Relaxed surfaces of SrO2 (Pa-3)

Miller indices refer to the conventional cell with roughly a = 5.7 Å. A slab's termination, or an adsorbate's site, needn't be the most stable one. Unless it was free, the lattice is the bulk crystal's, which may come from another functional.

A (100) slab (16 O and 8 Sr atoms), relaxed in r2SCAN:
24
Lattice="5.7546 0 0 0 5.7546 0 0 0 24.8952" pbc="T T F"
O 2.436 2.446 8.23
O 0.441 5.323 8.23
Sr 2.833 0.036 8.317
Sr 0.044 2.913 8.317
O 5.181 0.591 8.565
O 3.451 3.468 8.565
O 2.494 0.36 10.68
O 0.383 3.237 10.68
Sr 2.871 2.844 10.973
Sr 0.006 5.721 10.973
O 5.271 2.354 11.509
O 3.361 5.232 11.509
O 2.394 2.354 13.386
O 0.484 5.232 13.386
Sr 5.748 2.844 13.922
Sr 2.883 5.721 13.922
O 5.372 0.36 14.215
O 3.26 3.237 14.215
O 2.303 0.591 16.33
O 0.574 3.468 16.33
Sr 5.71 0.036 16.578
Sr 2.922 2.913 16.578
O 5.314 2.446 16.665
O 3.318 5.323 16.665

A (511) slab (80 O and 40 Sr atoms), relaxed in r2SCAN with the first 41 atoms held:
120
Lattice="8.1382 0 0 4.0691 21.1437 0 0 0 26.4747" pbc="T T F"
O 8.138 13.626 11.189
O 7.528 10.063 11.299
O 10.783 20.635 11.299
O 6.104 20.047 11.465
O 2.035 0.313 11.964
O 8.749 10.298 12.13
O 9.562 20.87 12.13
O 8.138 6.735 12.241
Sr 2.035 8.223 12.268
Sr 6.104 8.223 12.268
O 4.069 9.71 12.296
Sr 4.069 18.794 12.268
Sr 8.138 18.794 12.268
O 3.459 6.147 12.407
O 6.714 16.719 12.407
O 10.173 16.132 12.573
O 10.173 17.542 13.071
O 4.68 6.382 13.237
O 5.493 16.954 13.237
O 4.069 2.819 13.348
Sr 2.035 4.307 13.376
Sr 6.104 4.307 13.376
O 8.138 5.795 13.403
Sr 4.069 14.879 13.376
Sr 8.138 14.879 13.376
O 7.528 2.232 13.514
O 2.645 12.804 13.514
O 6.104 12.216 13.68
O 6.104 13.626 14.179
O 0.61 2.467 14.345
O 9.562 13.039 14.345
Sr 2.035 0.392 14.483
Sr 6.104 0.392 14.483
O 4.069 1.879 14.511
Sr 4.069 10.963 14.483
Sr 8.138 10.963 14.483
O 4.069 20.047 14.455
O 6.714 8.888 14.622
O 7.528 19.46 14.622
O 2.035 8.301 14.788
O 2.035 9.711 15.286
O 6.324 11.208 7.546
O 6.356 14.498 8.036
O 8.34 4.173 8.11
Sr 4.57 13.139 8.146
Sr 8.071 12.991 8.192
Sr 1.761 2.487 8.404
O 4.231 1.737 8.526
Sr 6.332 3.153 8.485
O 2.485 11.886 8.453
O 7.639 1.221 8.663
O 3.931 0.311 8.896
O 0.596 0.295 8.998
Sr 7.509 9.397 8.996
O 9.519 11.079 9.046
O 6.169 11.496 8.998
Sr 10.32 20.309 8.979
O 3.727 18.381 9.142
Sr 3.364 9.561 9.23
Sr 6.197 19.488 9.184
O 9.478 8.158 9.616
O 8.745 18.674 9.633
O 5.375 8.244 9.727
O 6.446 7.217 9.755
O 2.476 7.261 9.806
Sr 8.556 5.677 9.9
O 3.635 14.596 10.002
Sr 6.236 15.716 10.03
O 7.814 17.6 9.982
O 8.745 14.482 10.123
Sr 10.247 16.572 10.133
O 4.594 17.654 10.109
O 2.717 4.057 10.19
Sr 4.342 5.915 10.224
O 6.278 4.453 10.629
O 6.118 3.003 10.934
O 1.744 3.168 10.868
O 4.576 13.834 10.862
Sr 10.296 12.51 11.022
Sr 3.981 1.65 11.087
Sr 8.124 1.494 11.256
O 3.921 10.771 11.262
Sr 6.133 12.028 11.312
O 5.379 8.875 15.24
O 3.236 16.087 15.443
O 11.27 19.383 15.384
O 7.37 16.177 15.467
Sr 3.857 6.824 15.631
Sr 9.404 17.731 15.616
O 8.323 20.152 15.599
Sr 8.041 7.044 15.707
Sr 5.313 17.81 15.683
O 2.814 4.443 15.819
O 1.663 5.351 15.788
O 5.939 5.539 15.773
O 6.531 4.237 15.973
O 8.413 15.335 16.094
O 4.326 15.363 16.131
Sr 10.345 13.948 16.447
Sr 6.29 14.012 16.53
O 4.229 12.514 16.596
O 2.299 1.355 16.717
Sr 4.469 2.903 16.685
Sr 0.613 3.179 16.661
O 6.856 1.474 16.806
O 7.311 11.75 16.831
O 8.731 12.023 17.03
O 3.975 11.201 17.082
O 5.62 0.772 17.152
O 5.566 19.356 17.446
Sr 5.994 9.633 17.541
O 8.024 8.515 17.56
O 3.836 8.249 17.679
Sr 9.949 9.798 17.71
Sr 11.577 20.316 17.68
O 9.52 18.785 17.84
Sr 7.502 20.558 17.88
O 2.477 1.953 18.034
O 3.919 8.974 18.851
O 9.593 19.532 18.992

A (210) slab (32 O and 16 Sr atoms), relaxed in r2SCAN with the first 18 atoms held:
48
Lattice="5.7546 0 0 0 12.8676 0 0 0 25.1795" pbc="T T F"
O 0.432 4.439 10.66
O 2.446 10.873 10.66
O 2.446 1.48 11.174
O 0.432 7.914 11.174
Sr 0 1.287 11.753
Sr 2.877 7.721 11.753
O 3.309 1.094 12.332
O 5.323 7.528 12.332
O 3.309 4.568 12.847
O 5.323 11.002 12.847
Sr 0 5.147 13.04
Sr 2.877 11.581 13.04
O 2.446 5.726 13.233
O 0.432 12.16 13.233
O 0.432 2.767 13.748
O 2.446 9.2 13.748
Sr 2.877 2.574 14.327
Sr 0 9.007 14.327
Sr 5.643 1.849 8.108
Sr 2.988 8.283 8.108
O 3.462 2.097 8.177
O 5.17 8.531 8.177
O 2.055 2.204 8.308
O 0.823 8.638 8.308
O 2.591 5.843 8.444
O 0.286 12.277 8.444
Sr 0.146 6.409 9.281
Sr 2.731 12.843 9.281
O 3.109 6.417 9.727
O 5.523 12.851 9.727
O 5.342 3.378 10.039
O 3.29 9.812 10.039
Sr 2.863 3.825 10.153
Sr 0.014 10.259 10.153
O 3.208 0.061 15.043
O 5.396 2.941 15.011
O 5.424 6.495 15.043
O 3.236 9.374 15.011
Sr 0.062 0.302 15.459
Sr 2.815 6.736 15.459
O 2.36 4.406 16.06
O 0.518 10.84 16.06
O 2.512 0.709 16.197
O 0.365 7.143 16.197
Sr 5.736 4.747 16.72
Sr 2.895 11.181 16.72
O 3.273 5.03 17.08
O 5.359 11.463 17.08

A (201) slab (32 O and 16 Sr atoms), relaxed in r2SCAN with the first 18 atoms held:
48
Lattice="5.7546 0 0 0 12.8676 0 0 0 26.4663" pbc="T T F"
O 0.432 5.726 11.56
Sr 2.877 5.147 11.753
Sr 0 11.581 11.753
O 5.323 4.568 11.946
O 3.309 11.774 12.332
O 0.432 1.094 12.461
O 2.446 8.3 12.847
Sr 2.877 1.287 13.04
Sr 0 7.721 13.04
O 3.309 7.141 13.233
O 5.323 1.48 13.619
O 2.446 3.667 13.748
O 0.432 10.873 14.134
Sr 0 3.86 14.327
Sr 2.877 10.294 14.327
O 5.323 9.715 14.52
O 3.309 4.053 14.906
O 0.432 6.241 15.035
Sr 0.059 11.234 8.018
O 2.228 10.782 8.179
O 3.643 10.905 8.294
O 0.375 0.803 8.408
Sr 2.711 0.183 9.32
Sr 0.054 7.085 9.577
O 0.17 0.083 9.701
O 2.231 6.829 9.653
O 3.645 6.756 9.696
O 0.328 9.559 9.836
Sr 2.884 9.221 10.226
Sr 0.089 2.518 10.503
O 2.452 2.745 10.545
O 3.6 1.851 10.794
O 5.33 9.097 11.036
O 2.438 11.478 11.169
O 2.769 12.861 15.163
Sr 2.872 6.404 15.606
Sr 0.051 12.811 15.715
O 5.247 6.293 16.196
O 2.731 8.876 16.242
O 0.836 2.274 16.376
Sr 3.01 2.114 16.498
O 5.182 2.268 16.463
O 3.297 12.37 16.466
Sr 0.123 8.641 16.701
O 2.472 8.142 17.512
O 0.555 11.028 17.458
Sr 2.869 10.546 18.056
O 5.255 10.356 18.273
